Relaxed structures from a DFT study of SiH3SiH adsorbed on Ru/Si-terminated CsCl-type RuSi(110)

They can include metastable forms and reference structures, such as a clean host or a free molecule. Learned potentials proposed many of the starting structures, and made any amorphous part.

A slab (H4Ru32Si34), relaxed in rev-vdW-DF2 with the first 32 atoms held:
70
Lattice="10.1525 0 0 -3.3842 9.5719 0 0 0 22.5" pbc="T T F"
Ru 0.846 1.196 6
Si 3.384 1.196 6
Ru 5.922 1.196 6
Si 8.46 1.196 6
Si 0 3.59 6
Ru 2.538 3.59 6
Si 5.076 3.59 6
Ru 7.614 3.59 6
Ru -0.846 5.982 6
Si 1.692 5.982 6
Ru 4.23 5.982 6
Si 6.768 5.982 6
Si -1.692 8.375 6
Ru 0.846 8.375 6
Si 3.384 8.375 6
Ru 5.922 8.375 6
Si 0 0 8.072
Ru 2.538 0 8.072
Si 5.076 0 8.072
Ru 7.614 0 8.072
Ru -0.846 2.393 8.072
Si 1.692 2.393 8.072
Ru 4.23 2.393 8.072
Si 6.768 2.393 8.072
Si -1.692 4.786 8.072
Ru 0.846 4.786 8.072
Si 3.384 4.786 8.072
Ru 5.922 4.786 8.072
Ru -2.538 7.179 8.072
Si 0 7.179 8.072
Ru 2.538 7.179 8.072
Si 5.076 7.179 8.072
Ru 0.866 1.187 10.146
Ru 5.946 1.173 10.116
Ru 2.535 3.584 10.075
Ru 7.63 3.586 10.1
Ru -0.883 6.01 10.13
Ru 4.237 5.986 10.08
Ru 0.814 8.4 10.13
Ru 5.934 8.362 10.149
Si 3.402 1.213 10.182
Si 8.435 1.229 10.198
Si 0.007 3.616 10.161
Si 5.071 3.588 10.165
Si 1.701 5.98 10.168
Si 6.751 5.954 10.172
Si -1.668 8.367 10.171
Si 3.37 8.365 10.191
Si 10.124 0.01 12.06
Ru 4.218 2.415 12.115
Ru 0.862 4.78 12.11
Ru 5.906 4.77 12.117
Ru 2.553 7.145 12.121
Ru 7.577 0.041 12.235
Si 1.688 2.412 12.236
Ru 9.278 2.412 12.195
Si 5.061 7.162 12.22
Si 6.729 2.419 12.277
Si -1.681 4.767 12.268
Si 3.383 4.779 12.328
Si 0.046 7.138 12.263
Ru -2.52 7.157 12.292
Ru -0.808 9.527 12.277
Si 1.703 9.567 12.274
H -2.394 6.828 13.911
H 2.511 0.097 13.992
H 4.481 9.559 14.005
Si -2.388 8.794 14.102
Si 9.289 0.921 14.166
H -2.073 8.433 15.518

A slab (H4Ru32Si34), relaxed in rev-vdW-DF2 with the first 32 atoms held:
70
Lattice="10.1525 0 0 -3.3842 9.5719 0 0 0 22.5" pbc="T T F"
Ru 0.846 1.196 6
Si 3.384 1.196 6
Ru 5.922 1.196 6
Si 8.46 1.196 6
Si 0 3.59 6
Ru 2.538 3.59 6
Si 5.076 3.59 6
Ru 7.614 3.59 6
Ru -0.846 5.982 6
Si 1.692 5.982 6
Ru 4.23 5.982 6
Si 6.768 5.982 6
Si -1.692 8.375 6
Ru 0.846 8.375 6
Si 3.384 8.375 6
Ru 5.922 8.375 6
Si 0 0 8.072
Ru 2.538 0 8.072
Si 5.076 0 8.072
Ru 7.614 0 8.072
Ru -0.846 2.393 8.072
Si 1.692 2.393 8.072
Ru 4.23 2.393 8.072
Si 6.768 2.393 8.072
Si -1.692 4.786 8.072
Ru 0.846 4.786 8.072
Si 3.384 4.786 8.072
Ru 5.922 4.786 8.072
Ru -2.538 7.179 8.072
Si 0 7.179 8.072
Ru 2.538 7.179 8.072
Si 5.076 7.179 8.072
Ru 0.846 1.202 10.077
Ru 5.896 1.212 10.093
Ru 2.581 3.571 10.138
Ru 7.605 3.595 10.113
Ru -0.893 6.014 10.117
Ru 5.954 8.349 10.11
Ru 0.839 8.375 10.078
Si 3.38 1.177 10.158
Si 8.461 1.192 10.178
Si 0.003 3.579 10.177
Si 5.088 3.577 10.182
Si 1.673 5.992 10.173
Ru 4.259 5.951 10.165
Si 6.772 5.977 10.186
Si -1.684 8.399 10.164
Si 3.369 8.388 10.179
Ru 2.537 0.016 12.102
Ru 7.609 0.011 12.109
Ru -0.81 2.348 12.13
Ru 0.803 4.795 12.105
Ru 2.478 7.222 12.125
Si 1.706 2.411 12.236
Ru 4.292 2.377 12.215
Si -1.659 4.711 12.235
Si -0.028 7.168 12.242
Si 5.008 7.223 12.201
Si 5.094 0.035 12.277
Si 6.834 2.373 12.294
Ru 6.025 4.76 12.284
Si 3.256 4.872 12.27
Ru 7.586 7.197 12.254
Si 6.748 9.553 12.272
H 4.234 2.374 13.935
H -2.45 7.295 13.971
Si 4.503 4.097 14.201
Si 6.675 5.929 14.298
H 5.693 6.702 15.124
H 7.632 5.281 15.248

A slab (H4Ru32Si34), relaxed in rev-vdW-DF2 with the first 32 atoms held:
70
Lattice="10.1525 0 0 -3.3842 9.5719 0 0 0 22.5" pbc="T T F"
Ru 0.846 1.196 6
Si 3.384 1.196 6
Ru 5.922 1.196 6
Si 8.46 1.196 6
Si 0 3.59 6
Ru 2.538 3.59 6
Si 5.076 3.59 6
Ru 7.614 3.59 6
Ru -0.846 5.982 6
Si 1.692 5.982 6
Ru 4.23 5.982 6
Si 6.768 5.982 6
Si -1.692 8.375 6
Ru 0.846 8.375 6
Si 3.384 8.375 6
Ru 5.922 8.375 6
Si 0 0 8.072
Ru 2.538 0 8.072
Si 5.076 0 8.072
Ru 7.614 0 8.072
Ru -0.846 2.393 8.072
Si 1.692 2.393 8.072
Ru 4.23 2.393 8.072
Si 6.768 2.393 8.072
Si -1.692 4.786 8.072
Ru 0.846 4.786 8.072
Si 3.384 4.786 8.072
Ru 5.922 4.786 8.072
Ru -2.538 7.179 8.072
Si 0 7.179 8.072
Ru 2.538 7.179 8.072
Si 5.076 7.179 8.072
Ru 0.831 1.209 10.117
Ru 5.951 1.19 10.135
Ru 2.482 3.626 10.121
Ru -0.819 5.954 10.112
Ru 4.221 5.979 10.074
Si 3.373 8.344 10.136
Ru 0.846 8.376 10.077
Ru 5.914 8.38 10.082
Si 3.39 1.183 10.174
Si 8.468 1.173 10.178
Ru 7.653 3.545 10.185
Si 0.005 3.594 10.182
Si 5.052 3.601 10.168
Si 1.699 6.006 10.171
Si 6.749 5.997 10.179
Si -1.689 8.37 10.174
Ru 4.175 2.412 12.102
Ru 5.859 4.84 12.122
Ru -2.54 7.192 12.112
Ru 2.549 7.209 12.103
Ru -0.802 9.526 12.127
Si 1.742 2.316 12.243
Si 3.354 4.786 12.241
Si 8.389 4.841 12.197
Ru 4.302 9.561 12.163
Si 5.103 0.032 12.265
Ru -0.695 2.345 12.313
Si 6.591 2.501 12.276
Ru 0.803 4.821 12.268
Si -0.009 7.172 12.269
Si 5.102 7.237 12.334
Si -3.31 9.529 12.264
Si 7.987 1.454 13.95
H 0.931 4.924 13.987
Si -0.05 3.541 14.304
H 0.925 2.905 15.248
H -1.063 4.247 15.152
H 7.719 1.691 15.405

A slab (H4Ru32Si34), relaxed in rev-vdW-DF2 with the first 32 atoms held:
70
Lattice="10.1525 0 0 -3.3842 9.5719 0 0 0 22.5" pbc="T T F"
Ru 0.846 1.196 6
Si 3.384 1.196 6
Ru 5.922 1.196 6
Si 8.46 1.196 6
Si 0 3.59 6
Ru 2.538 3.59 6
Si 5.076 3.59 6
Ru 7.614 3.59 6
Ru -0.846 5.982 6
Si 1.692 5.982 6
Ru 4.23 5.982 6
Si 6.768 5.982 6
Si -1.692 8.375 6
Ru 0.846 8.375 6
Si 3.384 8.375 6
Ru 5.922 8.375 6
Si 0 0 8.072
Ru 2.538 0 8.072
Si 5.076 0 8.072
Ru 7.614 0 8.072
Ru -0.846 2.393 8.072
Si 1.692 2.393 8.072
Ru 4.23 2.393 8.072
Si 6.768 2.393 8.072
Si -1.692 4.786 8.072
Ru 0.846 4.786 8.072
Si 3.384 4.786 8.072
Ru 5.922 4.786 8.072
Ru -2.538 7.179 8.072
Si 0 7.179 8.072
Ru 2.538 7.179 8.072
Si 5.076 7.179 8.072
Ru 0.845 1.206 10.075
Ru 5.939 1.171 10.136
Si 8.486 1.218 10.136
Ru 2.485 3.63 10.121
Ru 7.613 3.589 10.076
Ru -0.81 5.966 10.112
Ru 4.213 5.992 10.118
Ru 5.915 8.382 10.082
Si 3.365 1.215 10.168
Si -0.02 3.575 10.171
Si 5.09 3.588 10.174
Si 1.69 5.975 10.181
Si 6.774 5.981 10.174
Si -1.713 8.388 10.179
Ru 0.9 8.353 10.185
Si 3.409 8.376 10.179
Ru 2.466 0.041 12.122
Ru 4.194 2.438 12.102
Ru 9.281 2.373 12.103
Ru 5.979 4.76 12.127
Ru 7.602 7.176 12.111
Si 1.682 2.421 12.242
Si 3.473 4.765 12.244
Si -0.075 7.226 12.197
Ru 4.266 9.508 12.164
Si 4.915 0.131 12.275
Si 6.747 2.359 12.265
Si -1.688 4.797 12.269
Ru 0.801 4.813 12.268
Ru 2.632 7.054 12.314
Si 5.142 7.124 12.264
Si 6.723 9.529 12.334
Si 2.984 8.737 13.949
H 0.748 4.657 13.986
Si 1.721 6.045 14.305
H 0.714 6.764 15.152
H 2.647 5.343 15.251
H 2.673 8.912 15.405
